Relaxed structures: amorphous Nb62Ti20Al11Si7 oxide

A learned potential made each cell by melting and quenching, and DFT then relaxed it at 0 K.

A cell of the glass, with its volume free (Al3Nb19O68Si2Ti6), relaxed in r2SCAN+rVV10:
98
Lattice="10.9778 0 0 0 10.9778 0 0 0 10.9778" pbc="T T T"
Ti 4.814 1.691 0.028
Nb 1.189 10.434 0.004
O 0.967 4.366 0.295
O 4.837 10.86 0.366
Nb 0.748 6.224 0.455
O 6.527 2.29 0.625
O 4.679 5.382 0.618
Ti 1.681 2.676 0.735
O 0.989 8.406 0.651
O 10.315 10.916 0.707
O 8.572 4.349 0.766
O 3.49 2.565 0.958
Ti 8.567 6.316 0.962
O 4.067 8.09 1.103
O 7.937 7.89 1.733
O 2.217 10.352 1.723
O 2.11 6.499 1.795
O 10.28 6.252 1.857
O 0.595 2.092 1.973
Al 10.167 1.065 2.087
Si 7.057 2.056 2.152
Nb 4.169 6.211 2.208
Nb 2.111 8.553 2.247
O 8.613 1.783 2.282
O 6.242 0.688 2.624
O 8.121 5.76 2.837
O 6.465 3.277 3.021
O 5.736 6.077 3.178
O 0.503 4.633 3.31
O 3.371 4.913 3.427
O 0.752 8.66 3.422
O 10.428 10.925 3.408
Ti 7.628 7.592 3.496
O 3.574 7.805 3.497
O 6.052 8.751 3.6
Nb 9.897 5.491 3.83
Nb 6.686 10.668 4.117
O 9.559 7.411 4.185
O 8.23 9.424 4.171
Nb 6.834 4.625 4.316
Nb 10.185 9.457 4.416
O 8.644 4.121 4.49
Nb 1.915 4.839 4.65
O 7.624 0.987 5.042
O 1.649 2.806 5.039
Nb 4.626 8.607 4.997
O 1.711 6.62 5.088
O 7.262 6.438 5.152
O 5.209 10.469 5.215
O 10.681 5.072 5.611
O 3.003 9.186 5.695
O 6.02 3.954 5.808
O 0.359 9.024 5.866
O 9.771 10.765 5.953
O 5.395 7.638 6.287
O 2.593 4.558 6.46
Ti 1.881 8.034 6.488
O 9.462 2.678 6.648
Ti 2.102 2.547 6.694
Nb 8.351 0.991 6.862
O 3.971 2.492 6.942
Al 6.837 6.591 6.902
O 1.277 0.85 7.142
Nb 10.098 4.267 7.284
O 8.585 5.792 7.309
O 7.355 10.404 7.356
O 2.89 6.825 7.487
Nb 0.17 10.355 7.457
O 6.962 2.183 7.583
Nb 5.438 3.293 7.787
O 9.836 8.626 7.84
O 0.909 3.665 7.916
O 5.844 5.413 7.853
O 1.524 9.074 7.915
O 0.073 6.134 7.998
O 7.398 7.817 8.139
O 9.606 0.557 8.259
Nb 2.231 5.353 8.327
Nb 9.471 7.046 8.533
Si 7.165 9.391 8.629
O 3.777 4.564 8.999
O 9.284 4.075 9.054
O 5.641 9.597 9.124
O 4.811 2.001 9.289
O 0.033 10.159 9.501
O 6.412 3.865 9.589
O 4.672 7.356 9.663
Nb 5.537 5.786 9.84
O 8.18 9.741 9.83
O 1.772 6.424 9.88
O 2.742 9.747 9.98
Al 9.414 10.969 10.047
Nb 8.104 3.316 10.316
O 8.794 1.628 10.399
O 1.548 1.268 10.534
O 7.182 6.313 10.541
O 9.898 6.749 10.457
Nb 4.397 9.211 10.516

A cell of the glass, with its volume free (Al4Nb18O67Si2Ti6), relaxed in r2SCAN+rVV10:
97
Lattice="10.8636 0 0 0 10.8636 0 0 0 10.8636" pbc="T T T"
O 2.258 5.442 0.208
O 6.093 7.55 0.168
O 0.989 8.167 0.244
Nb 2.679 7.236 0.323
O 8.748 8.901 0.428
O 9.952 0.635 0.467
O 1.872 0.215 0.591
O 5.323 4.946 0.62
O 10.426 5.255 0.642
O 1.247 3.241 0.654
O 3.597 9.152 0.741
Nb 8.267 0.01 0.906
O 6.14 10.375 1.186
O 7.54 1.626 1.643
Ti 5.732 1.657 1.589
Nb 5.538 8.615 1.596
O 4.064 6.921 1.743
Nb 0.768 4.597 1.796
O 3.868 1.071 2.017
Nb 2.778 10.316 1.977
Ti 4.569 5.096 2.242
O 1.365 6.541 2.437
O 5.114 3.133 2.579
O 2.873 4.297 2.616
O 8.694 10.3 2.702
O 6.871 8.14 2.809
O 1.333 9.27 2.923
O 9.918 7.753 2.956
O 4.316 9.344 3.063
O 1.414 2.126 3.239
O 10.556 3.924 3.228
Si 0.641 7.736 3.19
Nb 3.194 2.481 3.262
Ti 8.49 8.76 3.503
O 5.487 5.728 3.697
O 2.904 0.169 4.131
O 5.798 0.517 4.187
Ti 10.517 2.35 4.221
O 8.755 1.922 4.26
O 0.233 0.448 4.704
O 0.907 7.93 4.802
Ti 4.623 10.066 4.831
Ti 7.156 1.466 5.027
O 3.684 2.956 4.974
Nb 1.417 9.978 4.975
O 5.549 8.5 5.093
O 8.826 9.37 5.158
Nb 5.251 6.643 5.333
O 3.432 6.6 5.449
O 6.245 2.899 5.657
O 10.791 2.936 5.919
O 7.225 6.32 5.984
Si 4.762 3.349 6.136
O 10.557 5.912 6.143
O 3.053 9.492 6.064
O 7.494 0.389 6.415
O 4.813 4.925 6.537
Al 0.383 7.588 6.482
O 0.456 9.51 6.608
O 2.03 4.656 6.731
Nb 9.311 9.973 6.932
O 5.097 10.45 6.868
Nb 0.246 4.391 7.046
O 9.589 7.904 7.071
O 4.162 2.543 7.398
Nb 8.429 6.406 7.378
O 4.641 7.443 7.421
O 9.558 0.865 7.59
Nb 3.222 6.061 7.572
O 1.714 7.164 7.56
O 9.155 4.732 7.94
Nb 3.942 9.273 7.928
O 7.868 9.376 7.974
Nb 6.601 10.817 8.239
O 6.219 1.753 8.462
O 7.169 6.806 8.649
O 2.753 10.357 8.832
O 3.399 4.695 8.939
O 0.582 4.405 9.02
O 5.982 4.436 8.975
O 10.258 9.687 9.02
O 0.735 1.474 9.149
Nb 4.86 2.973 9.138
O 5.346 9.737 9.172
O 9.822 6.717 9.386
Nb 9.802 1.313 9.473
O 3.358 7.404 9.504
O 7.888 0.334 9.845
Al 2.178 0.838 9.829
O 3.056 2.399 9.848
O 9.357 3.01 9.834
Al 9.741 4.83 9.846
Al 2.032 3.936 10.004
Nb 6.532 5.817 10.227
Nb 10.149 8.334 10.226
O 8.106 5.197 10.7
O 5.436 2.165 10.818

A cell of the glass, with its volume free (Al3Nb19O68Si2Ti6), relaxed in r2SCAN+rVV10:
98
Lattice="10.9437 0 0 0 10.9437 0 0 0 10.9437" pbc="T T T"
O 1.574 0.24 0.095
O 10.374 6.493 0.111
Nb 1.284 6.479 0.183
O 7.522 6.912 0.388
O 5.716 0.252 0.536
Ti 9.265 3.043 1.069
Ti 9.37 7.726 1.084
O 4.698 3.132 1.21
Nb 1.839 9.663 1.238
O 10.547 1.739 1.314
O 3.633 9.743 1.327
O 6.32 8.849 1.507
O 7.574 2.626 1.564
O 10.791 8.741 1.769
O 1.805 6.045 1.875
O 2.1 2.381 2.12
Ti 6.555 7.159 2.114
O 6.637 5.236 2.29
O 4.598 6.987 2.273
Nb 5.273 10.333 2.283
Si 0.737 1.561 2.477
O 9.506 3.985 2.536
O 8.66 7.157 2.694
O 1.108 10.912 2.7
O 7.022 0.099 2.908
O 4.347 0.947 2.874
Nb 3.861 2.784 2.901
O 2.001 8.455 2.967
Nb 7.217 3.738 3.104
Nb 3.154 6.502 3.305
O 3.426 4.691 3.35
O 0.115 2.226 3.843
O 5.641 3.107 3.812
Nb 0.288 8.999 3.787
O 9.687 10.287 3.849
O 6.823 7.701 3.918
O 4.905 9.408 3.933
Nb 8.147 0.285 4.32
O 8.31 2.183 4.254
O 8.337 4.841 4.499
O 10.569 7.403 4.521
Nb 9.919 3.524 4.65
Ti 8.433 6.871 4.7
O 3.021 2.43 4.762
O 4.55 6.762 4.87
O 0.247 4.785 4.997
O 2.115 6.658 5.093
O 1.203 9.546 5.304
Nb 5.697 8.436 5.374
O 6.864 10.188 5.388
O 8.721 8.597 5.726
O 0.542 0.939 6.045
O 6.963 6.814 6.039
Nb 2.249 1.738 6.25
Nb 0.346 6.308 6.297
O 8.55 0.552 6.389
O 9.365 6.283 6.425
O 3.96 8.495 6.435
O 9.862 2.913 6.487
O 2.94 0.123 6.596
Nb 3.552 6.504 6.553
O 4.711 5.191 7.128
Nb 8.125 9.64 7.071
O 2 5.483 7.187
O 0.692 7.923 7.155
Nb 1.195 9.869 7.199
Ti 10.061 1.106 7.306
O 6.17 8.958 7.266
Al 7.85 6.404 7.53
O 10.163 10.099 7.573
O 2.23 2.88 7.815
O 7.985 4.63 7.916
O 10.815 4.957 8.045
O 8.437 8.008 8.313
Ti 4.337 9.059 8.276
O 0.955 0.623 8.424
O 2.48 9.354 8.449
Al 1.52 4.383 8.539
O 3.989 7.148 8.5
O 4.604 0.009 8.615
Nb 9.394 3.796 8.66
O 9.354 1.889 8.795
Al 5.095 5.763 8.787
O 6.633 6.563 8.893
O 7.543 10.455 8.961
Nb 6.034 0.387 9.7
Nb 1.747 1.653 9.776
O 6.05 2.304 9.801
O 0.691 3.145 9.804
O 5.548 8.961 9.833
O 2.053 5.383 9.89
Nb 7.29 8.212 9.934
O 4.789 4.615 9.993
O 3.487 2.237 10.104
Si 4.817 3.128 10.531
O 9.127 4.085 10.473
O 1.815 8.25 10.871
O 8.761 9.011 10.875

A cell of the glass, with its volume free (Al3Nb19O68Si2Ti6), relaxed in r2SCAN+rVV10:
98
Lattice="10.928 0 0 0 10.928 0 0 0 10.928" pbc="T T T"
O 9.681 1.878 0.029
Nb 9.019 3.805 0.135
Nb 2.687 0.458 0.444
O 10.767 6.838 0.452
O 4.428 10.428 0.501
Ti 6.312 10.912 0.546
O 8.191 10.321 0.671
Nb 10.117 0.117 1.146
O 3.407 2.042 1.119
Nb 6.165 5.162 1.066
Nb 1.202 7.846 1.083
O 0.975 0.773 1.215
O 2.444 9.457 1.219
O 7.246 3.735 1.27
Ti 7.819 8.384 1.507
O 10.857 9.27 1.479
O 7.023 6.769 1.593
O 9.867 4.29 1.746
O 4.216 7.27 1.72
O 4.369 4.778 1.859
O 6.13 9.151 1.863
Nb 4.259 9.11 2.122
O 5.99 0.743 2.165
O 1.469 3.809 2.244
Nb 3.316 3.196 2.682
O 1.785 7.112 2.77
O 9.632 0.225 2.901
Si 0.055 4.141 2.938
O 8.754 8.601 3
O 3.621 10.544 3.281
O 7.895 2.017 3.444
Nb 4.196 6.224 3.446
O 4.898 2.699 3.507
O 5.981 5.618 3.595
Nb 6.23 1.163 3.934
O 2.397 2.018 3.94
O 10.367 3.035 3.938
O 0.159 5.479 3.882
O 3.085 4.807 4.045
O 4.117 8.142 3.985
Nb 10.005 9.622 4.131
Si 0.986 6.81 4.199
O 0.828 10.624 4.418
O 0 8.022 4.51
O 6.765 10.443 4.577
Nb 2.581 0.317 4.695
Ti 8.705 2.911 4.752
O 8.189 4.704 4.921
O 4.625 0.935 5.371
Nb 6.746 5.777 5.403
O 2.096 6.795 5.407
O 7.401 7.448 5.524
O 6.84 2.405 5.596
O 4.576 6.293 5.556
O 8.995 9.767 5.587
Al 7.21 9.258 5.846
Al 3.863 8.094 5.862
O 2.855 9.686 6.05
O 9.633 2.062 6.18
O 1.259 3.863 6.166
Nb 2.82 4.96 6.222
O 5.441 8.889 6.319
Ti 5.264 2.248 6.449
O 4.039 3.631 6.418
O 2.186 1.206 6.529
Nb 0.441 2.246 6.792
O 6.363 4.836 7.057
O 0.26 0.369 7.733
O 3.746 7.793 7.711
O 7.26 9.526 7.655
Nb 2.322 10.503 7.829
O 2.672 5.538 7.936
O 5.686 1.686 8.049
O 8.582 5.933 8.191
Nb 5.448 8.827 8.268
O 1.499 8.986 8.354
O 0.059 2.719 8.513
O 9.439 8.371 8.457
O 4.076 10.219 8.484
O 8.442 0.704 8.716
O 0.407 6.642 8.723
O 6.134 7.093 8.74
Ti 2.148 7.214 8.722
Nb 6.902 5.302 8.834
Al 7.08 1.856 9.031
Ti 10.191 1.078 9.136
O 7.767 3.442 9.239
Nb 8.42 9.561 9.353
O 2.192 0.638 9.624
Nb 9.684 6.63 9.591
O 6.442 9.545 9.903
O 10.198 4.682 10.013
O 10.236 10.396 10.066
O 5.549 4.967 10.242
O 2.326 7.376 10.509
O 6.504 1.447 10.598
O 8.009 5.547 10.607
O 8.596 8.044 10.674

A cell of the glass, with its volume free (Al3Nb19O70Si3Ti6), relaxed in r2SCAN+rVV10:
101
Lattice="11.2018 0 0 0 11.2018 0 0 0 11.2018" pbc="T T T"
O 8.995 8.807 0.161
Al 6.06 8.148 0.301
O 8.331 1.528 0.437
O 2.998 5.333 0.464
O 9.378 5.887 0.694
O 1.55 9.654 0.834
Nb 3.517 9.921 0.938
O 0.327 7.529 0.966
O 4.062 0.453 1.152
Ti 2.664 1.835 1.194
O 4.686 8.57 1.287
O 7.027 7.177 1.397
O 1.426 3.276 1.454
Nb 7.643 5.471 1.576
Ti 10.715 3.661 1.729
O 3.772 3.253 1.91
O 8.77 3.627 1.927
O 8.038 10.964 1.95
Nb 2.327 4.924 2.204
Nb 8.057 1.869 2.439
O 6.283 2.042 2.43
O 0.396 5.113 2.384
O 2.201 6.886 2.544
O 1.905 1.08 2.648
Nb 1.09 8.386 2.581
O 10.624 9.701 2.681
O 10.639 2.082 2.809
O 6.375 4.672 2.8
O 2.802 9.486 2.884
Nb 8.971 10.025 3.418
Nb 4.895 3.155 3.505
O 8.445 5.911 3.507
O 10.928 7.324 3.615
O 7.842 8.598 3.647
Si 0.761 1.602 3.679
O 3.505 4.871 3.783
O 8.536 0.738 4.038
O 7.847 3.08 4.29
O 4.312 1.783 4.357
O 5.14 9.365 4.353
O 1.237 2.846 4.617
Ti 7.134 4.916 4.615
O 0.496 0.412 4.728
Nb 9.888 6.32 4.742
Al 6.488 8.295 4.731
O 1.304 8.944 4.66
O 10.621 4.69 4.843
O 6.018 6.613 4.756
Nb 3.381 9.116 4.819
O 3.43 7.345 4.991
O 5.443 4.227 5.139
Al 4.443 5.811 5.123
O 9.513 9.907 5.239
Ti 0.086 10.047 5.485
Ti 8.424 1.85 5.637
O 10.126 2.173 6.038
O 8.289 5.536 6
Nb 0.354 3.501 6.234
O 1.496 5.129 6.252
O 10.271 7.378 6.348
O 6.985 8.91 6.309
O 7.805 0.411 6.663
O 3.346 9.818 6.665
O 7.553 3.11 6.798
O 4.112 5.944 6.912
O 0.096 9.913 7.255
O 1.558 2.722 7.547
O 10.327 4.399 7.478
Nb 2.388 6.082 7.515
Nb 7.469 10.081 7.619
Nb 8.426 4.423 7.699
O 1.462 7.663 7.769
Nb 10.702 8.227 7.997
O 8.912 9.033 8.25
O 5.675 10.248 8.343
O 3.724 1.113 8.435
Nb 3.79 10.465 8.422
O 7.138 5.427 8.66
O 1.773 10.908 8.91
O 11.141 1.47 9.093
Nb 1.918 1.662 9.091
O 8.66 3.137 9.166
O 2.214 5.239 9.184
O 10.19 6.736 9.217
O 8.263 0.219 9.463
O 4.732 4.717 9.682
O 0.051 8.923 9.847
Si 6.099 5.564 9.905
Nb 9.614 1.906 10.123
O 5.777 7.112 10.153
O 3.652 9.719 10.198
O 2.84 2.977 10.328
Si 3.238 4.558 10.252
Ti 0.676 10.486 10.568
O 1.697 0.955 11.025
Nb 10.13 7.379 11.017
O 6.626 9.748 11.014
O 10.296 11.151 11.108
O 10.526 3.14 11.17
O 6.82 4.857 11.196
Nb 8.23 10.626 11.171

A cell of the glass, with its volume free (Al4Nb18O67Si2Ti6), relaxed in r2SCAN+rVV10:
97
Lattice="10.8156 0 0 0 10.8156 0 0 0 10.8156" pbc="T T T"
O 6.016 6.331 0.272
Nb 1.466 9.428 0.281
O 3.294 9.93 0.414
O 9.417 5.579 0.623
O 7.712 8.201 0.581
O 3.716 2.073 0.734
Ti 5.065 3.327 0.818
O 0.783 3.309 0.992
Ti 8.092 4.199 1.012
O 1.299 0.391 1.148
Ti 4.82 10.365 1.154
O 3.22 7.26 1.393
Ti 2.043 1.964 1.459
O 5.337 8.645 1.483
O 4.343 4.739 1.633
Nb 4.895 6.593 1.848
O 0.964 8.44 1.764
O 9.179 3.285 2.063
O 6.735 10.634 2.082
Nb 7.323 8.779 2.248
O 6.96 4.779 2.342
O 1.19 5.749 2.341
O 5.841 2.333 2.396
Nb 10.505 4.605 2.66
O 9.143 9.003 2.781
O 4.185 0.276 2.899
O 6.594 7.17 3.022
Nb 2.114 7.246 3.07
O 9.309 5.76 3.24
O 2.142 1.962 3.253
Nb 6.064 0.986 3.588
O 4.005 6.599 3.613
O 2.597 9.045 3.741
Si 10.288 9.127 3.929
O 0.363 10.464 4.047
Nb 2.538 0.049 4.125
O 7.937 1.069 4.221
Nb 7.36 5.428 4.193
O 0.198 3.735 4.25
O 0.261 7.769 4.33
O 6.051 9.762 4.396
O 3.166 3.931 4.79
Al 1.683 3.005 4.885
O 2.072 6.312 4.88
O 8.342 3.99 5.033
O 5.705 5.235 5.012
O 8.113 6.733 5.24
O 9.194 9.309 5.221
O 5.474 1.731 5.29
Ti 3.817 5.477 5.253
O 1.736 1.322 5.478
O 3.726 10.722 5.546
Nb 8.947 0.424 5.621
Al 0.707 6.841 5.827
Nb 5.287 9.292 6.07
O 9.989 1.833 6.189
Nb 9.728 3.88 6.334
O 10.379 5.609 6.303
Al 8.38 8.067 6.268
O 3.976 8.073 6.364
O 0.992 3.311 6.678
O 6.748 8.372 6.731
O 7.811 0.132 6.943
Nb 4.68 1.618 7.016
O 3.514 5.763 7.118
O 4.07 3.319 7.232
O 1.41 7.668 7.219
O 0.306 10.448 7.227
Nb 1.12 1.379 7.364
O 9.631 8.097 7.451
O 5.266 10.533 7.598
O 8.567 3.617 7.753
O 2.877 1.091 7.864
O 6.154 2.021 8.212
Ti 3.253 7.456 8.196
Nb 0.26 8.815 8.384
Nb 3.373 4.477 8.712
O 0.087 1.878 8.922
O 5.088 7.62 8.877
Nb 6.805 0.057 8.951
Al 7.692 2.81 9.154
O 10.702 5.123 9.196
O 8.209 6.32 9.228
O 7.453 9.141 9.153
O 2.156 8.696 9.278
O 8.181 1.117 9.43
O 2.019 3.439 9.362
O 2.854 6.176 9.418
Nb 6.749 7.444 9.742
O 4.692 4.074 9.859
Si 9.717 6.214 9.946
O 10.526 7.596 9.905
O 0.155 10.062 9.892
Nb 0.12 3.406 9.988
O 9.091 3.34 10.233
O 5.687 0.146 10.44
O 6.799 3.282 10.752
